Crystal record: SrY2Se2S2 (P2/m)

SrY2Se2S2 was built from SrY2Te4 (P2/m; itself a constructed crystal) by replacing Te by Se, then making a 1 + 1 superlattice of Se and S (010) planes (on the ordered crystal's own axes).

The geometry is from HSE06 (VASP, 450 eV cutoff) under symmetry constraints. Single-point runs followed with MS2 (VASP). Values from r2SCAN (VASP) and the machine-learned potential PET-MAD-S 1.6+D3(BJ) follow a separate relaxation.

Computing times, on virtual CPUs of a shared Intel Xeon server
Method | k-points | One run
HSE06 (VASP) | 3×2×2 | 5.5 min on 4 CPUs
r2SCAN (VASP) | 6×4×4 | 2.9 min on 2 CPUs
MS2 (VASP) | 6×4×4 | 9.4 min on 1 CPU
r2SCANh (VASP) | 4×2×2 | 2.1 min on 6 CPUs
PET-MAD-S 1.6+D3(BJ) | n/a | under 1 s on 1 CPU
One run is the wall time to compute the 7-atom cell from scratch, at fixed geometry with those k-points, plus any analysis of its bands, orbitals and charges, which differs between methods. Semilocal runs correct the energies, forces and stresses of HSE06 (VASP) for a coarse k-mesh, and a single run's time leaves them out.

The formation energy's elemental references include the S8 molecule. The HSE06 k-mesh is coarse, which can put its gap about 0.1 eV off.

The crystal is monoclinic, P2/m (No. 10), with a = 6.879 Å, b = 4.122 Å, c = 7.349 Å, β = 104.3°. Its sites are Sr 1a (0, 0, 0); Y 1f (0, 1/2, 1/2), 1g (1/2, 0, 1/2); S 2m (0.218, 0, 0.698); Se 2n (0.274, 1/2, 0.263). Sr has 2 S at 2.97 and 4 Se at 3.12 Å.

Property | Method and value
Band gap (eV) | HSE06 gives 2.44, r2SCAN gives 1.95, MS2 gives 1.88
Formation energy (eV/atom) | HSE06 gives −2.263, r2SCAN gives −2.342, PET-MAD-S 1.6+D3(BJ) gives −2.395
Volume per atom (Å³) | HSE06 gives 28.84, r2SCAN gives 28.97, PET-MAD-S 1.6+D3(BJ) gives 28.40
Bulk modulus (GPa) | PET-MAD-S 1.6+D3(BJ) gives 45
Harmonic-mean electron mass (m_e) | MS2 gives 0.450

In HSE06 the gap is direct; the valence edge is mainly S p and Se p; the conduction edge is mainly Y d.

At 0 K, PET-MAD-S 1.6+D3(BJ) finds no imaginary vibration in a supercell of 28 atoms.